Relaxed surfaces of Ba3SnO5 (I4/mcm)

Miller indices refer to the conventional cell with roughly a = 7.4 Å, c = 12.5 Å. A slab's termination, or an adsorbate's site, needn't be the most stable one. Unless it was free, the lattice is the bulk crystal's, which may come from another functional.

A (101) slab (24 Ba, 40 O and 8 Sn atoms), relaxed in r2SCAN with the first 30 atoms held:
72
Lattice="8.0789 0 0 -1.4514 13.0479 0 0 0 28.4633" pbc="T T F"
Ba 0.456 2.385 12.222
Ba 3.77 8.909 12.222
O 5.951 2.29 12.345
O 1.186 8.814 12.345
Sn 4.039 2.052 12.656
Ba 5.696 5.314 12.656
Sn -0.726 8.576 12.656
Ba 0.931 11.838 12.656
O 3.105 3.736 12.967
O 6.418 10.26 12.967
Ba 1.657 5.878 13.089
Ba 4.971 12.402 13.089
O 3.997 0.864 14.203
O 0 4.104 14.232
O -0.768 7.387 14.203
O 3.314 10.627 14.232
O 0.768 0.82 14.26
O 4.081 7.344 14.26
Ba 6.422 2.329 15.374
Ba 1.657 8.853 15.374
O 4.974 4.471 15.497
O 0.209 10.995 15.497
Ba 2.383 2.893 15.807
Sn 4.039 6.155 15.807
Ba 5.696 9.417 15.807
Sn -0.726 12.679 15.807
O 2.128 5.917 16.118
O 5.442 12.441 16.118
Ba -0.456 5.822 16.241
Ba 2.858 12.346 16.241
O -0.447 6.24 8.4
O 3.645 2.174 8.531
O 4.285 12.062 8.534
Ba 1.798 0.755 8.897
Ba 5.048 7.107 9.097
O 0.128 2.861 9.217
O 3.466 9.142 9.29
O 0.912 11.094 9.298
Ba 5.776 1.44 9.43
Sn 2.884 11.022 9.41
Sn 7.43 4.644 9.493
Ba 1.178 7.765 9.75
Ba 2.926 4.026 9.932
Ba 6.313 10.927 9.86
O 5.516 4.568 9.985
O 3.188 6.53 10.774
O 6.43 7.971 11.035
O -1.426 12.921 11.009
O 0.255 5.132 11.179
O 2.909 1.286 11.262
O 3.33 11.44 11.294
O 1.856 0.397 17.201
O -0.016 3.291 17.17
O 3.059 9.599 17.284
O 4.963 6.76 17.429
O 4.739 1.81 17.454
O 0.126 8.202 17.69
O 5.876 10.163 18.478
Ba 0.388 10.705 18.532
Ba 5.079 3.804 18.604
Ba 2.136 6.966 18.713
Ba 7.068 0.243 19.033
Sn 3.963 10.087 18.97
Sn 0.43 3.709 19.053
O 2.402 3.637 19.165
O -0.152 5.589 19.173
O 3.186 11.87 19.246
Ba 6.344 7.624 19.366
Ba 2.967 0.929 19.566
O 7.107 2.669 19.93
O -0.331 12.557 19.933
O 3.761 8.491 20.063

A (101) slab (12 Ba, 20 O and 4 Sn atoms), relaxed in r2SCAN with the first 12 atoms held:
36
Lattice="7.3173 0 0 -3.6586 7.2029 0 0 0 28.2834" pbc="T T F"
O 6.239 1.315 12.909
O 3.659 3.486 12.938
O 1.078 5.658 12.967
Ba 1.326 2.813 14.08
O 2.58 0.552 14.203
Sn 0 6.159 14.514
Ba 3.659 6.159 14.514
O -1.078 4.562 14.825
Ba 4.985 2.301 14.947
O 0 1.628 16.09
O 2.58 3.8 16.118
O 1.078 6.659 16.061
O 2.489 4.101 8.074
Sn 3.705 2.562 8.201
Ba 0.185 2.777 8.568
O 2.432 1.127 8.696
Ba -2.187 6.024 8.775
O 6.509 0.341 9.694
O -0.206 4.932 9.703
O 4.584 3.092 9.917
Ba 2.241 4.843 10.751
O 1.101 2.467 11.2
Sn 0.038 0.822 11.376
Ba 3.616 1.083 11.489
O -2.476 6.446 11.58
Ba -1.344 4.158 11.904
O -2.611 5.945 16.89
Ba 2.15 0.975 17.336
Ba 0.006 4.337 17.574
Sn 3.725 4.415 17.613
O 4.969 2.918 17.799
Ba 5.763 0.453 18.301
O -0.356 6.453 19.018
O 2.897 5.158 19.201
O 0.639 1.085 19.357
Ba -2.311 6.356 20.413

A (100) slab (18 Ba, 30 O and 6 Sn atoms), relaxed in r2SCAN with the first 18 atoms held:
54
Lattice="7.3173 0 0 0 12.4092 0 0 0 27.7824" pbc="T T F"
Ba 1.326 0 12.565
Ba 5.991 6.205 12.565
O 6.239 1.885 12.813
O 1.078 4.319 12.813
O 1.078 8.09 12.813
O 6.239 10.524 12.813
O 3.659 0 13.891
Sn 0 3.102 13.891
Ba 3.659 3.102 13.891
O 3.659 6.205 13.891
Sn 0 9.307 13.891
Ba 3.659 9.307 13.891
O 1.078 1.885 14.97
O 6.239 4.319 14.97
O 6.239 8.09 14.97
O 1.078 10.524 14.97
Ba 5.991 0 15.217
Ba 1.326 6.205 15.217
Ba 6.099 0 8.309
Ba 1.218 6.205 8.309
O 5.065 2.109 9.212
O 2.252 4.096 9.212
O 2.252 8.313 9.212
O 5.065 10.3 9.212
O 7.233 0 10.242
Sn 3.659 3.102 10.163
O 0.085 6.205 10.242
Sn 3.659 9.307 10.163
Ba 0 3.102 10.49
Ba 0 9.307 10.49
O 2.696 1.893 11.384
O 4.621 4.311 11.384
O 4.621 8.098 11.384
O 2.696 10.516 11.384
Ba 4.785 0 11.604
Ba 2.532 6.205 11.604
Ba 2.532 0 16.179
Ba 4.785 6.205 16.179
O 4.621 1.893 16.398
O 2.696 4.311 16.398
O 2.696 8.098 16.398
O 4.621 10.516 16.398
Ba 0 3.102 17.293
Ba 0 9.307 17.293
O 0.085 0 17.54
O 7.233 6.205 17.54
Sn 3.659 3.102 17.62
Sn 3.659 9.307 17.62
O 2.252 2.109 18.571
O 5.065 4.096 18.571
O 5.065 8.313 18.571
O 2.252 10.3 18.571
Ba 1.218 0 19.474
Ba 6.099 6.205 19.474

A (301) slab (30 Ba, 50 O and 10 Sn atoms), relaxed in r2SCAN with the first 41 atoms held:
90
Lattice="7.3173 0 0 -3.6586 18.9699 0 0 0 29.9508" pbc="T T F"
O 1.078 17.328 12.357
Ba 2.333 0.256 12.478
O 3.659 12.882 12.582
Ba 1.326 6.538 12.687
O -1.078 8.436 12.807
O 4.737 2.058 13.084
Sn 0 15.926 13.18
Ba 3.659 15.926 13.18
O 1.078 10.824 13.277
O 2.58 4.446 13.554
Ba 4.985 6.344 13.674
O 0 0 13.779
Ba -1.326 12.626 13.883
O 1.078 14.524 14.004
O 2.58 8.146 14.281
Ba 0 3.044 14.377
Sn 3.659 3.044 14.377
O -1.078 16.912 14.473
O 4.737 10.534 14.75
Ba 2.333 12.432 14.871
O 0 6.088 14.975
Ba 1.326 18.714 15.08
O 2.58 1.642 15.201
O -2.58 14.234 15.477
Ba 0 9.132 15.574
Sn 3.659 9.132 15.574
O 4.737 4.03 15.67
O 2.58 16.622 15.947
Ba -2.333 18.52 16.068
O 0 12.176 16.172
Ba 2.333 5.832 16.277
O 4.737 7.73 16.397
O 6.239 1.352 16.674
Ba 0 15.22 16.77
Sn 3.659 15.22 16.77
O 2.58 10.118 16.867
O 1.078 3.741 17.144
Ba 5.991 5.638 17.264
O 0 18.264 17.369
Ba 4.985 11.92 17.473
O 2.58 13.818 17.594
Ba 5.149 1.04 8.245
O -2.052 15.615 8.755
O 2.418 17.741 8.778
Ba 2.445 7.201 9.428
O 5.999 2.959 9.552
Sn 3.731 16.511 9.558
Ba 0.008 16.898 9.838
O 3.801 0.569 10.044
O 1.5 4.941 10.009
Ba -2.361 13.394 10.378
O 2.683 15.015 10.369
Sn 0.067 3.774 10.701
O 1.405 9.077 10.746
Ba 3.73 3.587 11.01
O -2.74 17.462 11.08
O -1.085 11.263 11.161
O 3.622 7.057 11.344
Ba 1.436 13.127 11.523
Ba 6.242 0.429 11.597
O 1.045 2.317 11.6
O -0.822 14.817 11.759
Sn 0.02 9.818 11.932
O 6.348 4.695 12.085
Ba 3.741 9.618 12.226
O 0.941 7.466 17.718
Ba 3.551 2.389 17.806
O -2.497 16.306 17.876
Sn -0.01 2.355 18.034
O -0.93 9.812 18.148
Ba 1.144 11.751 18.437
O 3.694 5.09 18.509
O 1.3 1.045 18.638
Ba 2.207 18.01 18.669
O -0.894 13.514 18.766
Ba 3.606 8.638 18.998
O 5.916 3.123 19.181
Sn -0.042 8.376 19.169
O 0.892 15.902 19.349
O 3.578 11.021 19.726
O 5.856 7.162 19.806
Ba -1.457 17.712 19.868
Sn -0.077 14.458 20.297
O 1.278 9.139 20.399
Ba 3.485 14.93 20.413
Ba 4.805 4.97 20.478
O 3.583 17.296 20.5
O 1.284 13.199 20.992
O -1.459 15.306 21.325
Ba 2.355 11.081 21.657

A (112) slab (18 Ba, 30 O and 6 Sn atoms), relaxed in r2SCAN with the first 24 atoms held:
54
Lattice="8.0789 0 0 0 10.3482 0 0 0 27.7211" pbc="T T F"
O 0.684 7.761 11.838
Ba 7.148 0 11.874
Ba 7.148 5.174 11.874
Ba 3.108 5.886 11.874
O 5.533 7.761 11.91
Ba 3.108 9.636 11.874
O 4.556 1.062 13.081
O 4.556 4.112 13.081
Ba 1.907 2.587 13.314
O 7.402 2.587 13.469
O 1.451 0 13.861
Sn 5.491 2.587 13.861
O 1.451 5.174 13.861
Sn 5.491 7.761 13.861
O 3.579 7.761 14.252
Ba 0.996 7.761 14.407
O 6.426 6.236 14.64
O 6.426 9.286 14.64
Ba 3.834 0 15.847
Ba 7.873 0.712 15.847
O 5.449 2.587 15.811
Ba 7.873 4.462 15.847
Ba 3.834 5.174 15.847
O 2.219 2.587 15.883
Ba 6.662 0.761 7.961
O 0.895 2.082 7.954
Ba 2.344 10.296 8.247
O 4.546 0.465 8.999
Ba 5.282 7.205 9.244
O 7.831 9.289 9.162
O 7.635 6.201 9.391
O 2.615 7.972 9.522
Sn 0.752 2.594 9.834
Sn 0.689 7.676 9.867
O 6.938 2.152 10.217
O 4.881 5.099 10.185
Ba 4.368 2.743 10.403
O 1.802 1.102 10.66
O 1.542 4.032 10.857
O 1.36 6.316 16.864
O 1.101 9.246 17.061
Ba 6.614 7.605 17.318
O 6.1 5.249 17.536
O 4.044 8.196 17.504
Sn 2.213 2.672 17.854
Sn 2.151 7.754 17.887
O 0.287 2.376 18.199
O 3.347 4.147 18.33
Ba 5.7 3.143 18.477
O 3.151 1.06 18.559
O 6.436 9.883 18.722
Ba 0.559 0.052 19.474
O 2.008 8.266 19.767
Ba 4.32 9.587 19.76
